Relaxed structures: Fm-3m Xe(100) on F-43m YPtSb(100)

5 cells of Xe(100) on 4 of YPtSb(100), with [031] along [01-1]; the film is strained by −4.1% and −4.1% in the plane and +4.9% along its normal. The learned potential PET-MAD placed the film on the substrate, for up to three pairs of terminations. DFT then relaxed up to 6 Å on each side of the interface, with the rest of the substrate held and the rest of the film rigid, and the same atoms of each slab alone.

The interface (Pt28Sb28Xe30Y28), relaxed in r2SCAN+rVV10:
114
Lattice="0 9.285 0 -9.285 0 0 0 0 56" pbc="T T F"
Pt -9.282 2.327 7.447
Pt -4.64 6.97 7.447
Sb -6.891 2.325 8.534
Sb -2.387 2.326 8.529
Sb -7.029 6.968 8.529
Sb -2.248 6.967 8.534
Y -4.638 0.121 8.589
Y -4.639 4.53 8.588
Y -9.28 4.763 8.589
Y -9.281 9.173 8.588
Pt -6.965 0.004 10.211
Pt -2.321 0.003 10.212
Pt -6.964 4.645 10.212
Pt -2.323 4.646 10.211
Sb -9.282 0.001 11.852
Sb -4.639 0.003 11.852
Y -6.961 2.325 11.855
Y -2.32 2.324 11.854
Sb -9.282 4.645 11.852
Sb -4.639 4.644 11.852
Y -6.963 6.967 11.854
Y -2.318 6.967 11.855
Pt -4.643 2.321 13.478
Pt 0 2.321 13.478
Pt -4.643 6.964 13.478
Pt 0 6.964 13.478
Y -4.643 0 15.12
Y 0 0 15.12
Sb -6.964 2.321 15.12
Sb -2.321 2.321 15.12
Y -4.643 4.643 15.12
Y 0 4.643 15.12
Sb -6.964 6.964 15.12
Sb -2.321 6.964 15.12
Pt -6.964 0 16.761
Pt -2.321 0 16.761
Pt -6.964 4.643 16.761
Pt -2.321 4.643 16.761
Sb -4.643 0 18.402
Sb 0 0 18.402
Y -6.964 2.321 18.402
Y -2.321 2.321 18.402
Sb -4.643 4.643 18.402
Sb 0 4.643 18.402
Y -6.964 6.964 18.402
Y -2.321 6.964 18.402
Pt -4.643 2.321 20.044
Pt 0 2.321 20.044
Pt -4.643 6.964 20.044
Pt 0 6.964 20.044
Y -4.643 0 21.685
Y 0 0 21.685
Sb -6.964 2.321 21.685
Sb -2.321 2.321 21.685
Y -4.643 4.643 21.685
Y 0 4.643 21.685
Sb -6.964 6.964 21.685
Sb -2.321 6.964 21.685
Pt -6.964 0 23.327
Pt -2.321 0 23.327
Pt -6.964 4.643 23.327
Pt -2.321 4.643 23.327
Sb -4.636 0 24.966
Sb -0.006 0 24.967
Y -6.966 2.312 24.97
Y -2.322 2.328 24.968
Sb -9.279 4.643 24.963
Sb -4.649 4.642 24.962
Y -6.962 6.973 24.97
Y -2.32 6.957 24.969
Pt -4.643 2.317 26.572
Pt -0.002 2.321 26.574
Pt -4.64 6.964 26.574
Pt 0 6.967 26.573
Y -0.134 0.004 28.233
Y -9.17 4.644 28.217
Y -4.758 4.641 28.216
Y -4.51 9.281 28.231
Sb -2.333 2.255 28.28
Sb -6.966 2.4 28.281
Sb -6.961 6.885 28.28
Sb -2.311 7.03 28.282
Pt -6.964 -0.001 29.352
Pt -2.322 4.642 29.396
Xe -0.409 0.839 31.88
Xe -4.276 8.369 31.905
Xe -5.991 2.811 32.411
Xe -7.998 6.402 32.383
Xe -2.342 4.606 32.601
Xe -7.01 9.246 35.441
Xe -3.291 1.789 35.51
Xe -8.843 3.652 35.549
Xe -5.147 5.577 35.547
Xe -1.434 7.438 35.506
Xe -0.488 0.899 38.691
Xe -6.059 2.756 38.691
Xe -2.345 4.613 38.691
Xe -7.916 6.47 38.691
Xe -4.202 8.327 38.691
Xe -3.274 1.827 41.9
Xe -8.845 3.684 41.9
Xe -5.131 5.541 41.9
Xe -1.417 7.398 41.9
Xe -6.988 9.255 41.9
Xe -0.493 0.885 45.16
Xe -6.064 2.742 45.16
Xe -2.35 4.599 45.16
Xe -7.921 6.456 45.16
Xe -4.207 8.313 45.16
Xe -3.283 1.822 48.456
Xe -8.854 3.679 48.456
Xe -5.14 5.536 48.456
Xe -1.426 7.393 48.456
Xe -6.997 9.25 48.456

The strained slab of Fm-3m Xe(100) alone (Xe30), relaxed in r2SCAN+rVV10:
30
Lattice="0 9.285 0 -9.285 0 0 0 0 30.24" pbc="T T F"
Xe -0.507 0.893 6.969
Xe -6.073 2.748 6.972
Xe -2.356 4.609 6.986
Xe -7.928 6.465 6.99
Xe -4.217 8.319 6.988
Xe -6.999 9.254 10.249
Xe -3.283 1.827 10.252
Xe -8.854 3.685 10.251
Xe -5.143 5.537 10.25
Xe -1.432 7.396 10.259
Xe -0.495 0.9 13.505
Xe -6.066 2.757 13.505
Xe -2.352 4.614 13.505
Xe -7.923 6.471 13.505
Xe -4.209 8.328 13.505
Xe -3.28 1.828 16.715
Xe -8.851 3.685 16.715
Xe -5.137 5.542 16.715
Xe -1.423 7.399 16.715
Xe -6.994 9.256 16.715
Xe -0.499 0.886 19.975
Xe -6.07 2.743 19.975
Xe -2.356 4.6 19.975
Xe -7.927 6.457 19.975
Xe -4.213 8.314 19.975
Xe -3.29 1.823 23.271
Xe -8.861 3.68 23.271
Xe -5.147 5.537 23.271
Xe -1.433 7.394 23.271
Xe -7.004 9.251 23.271
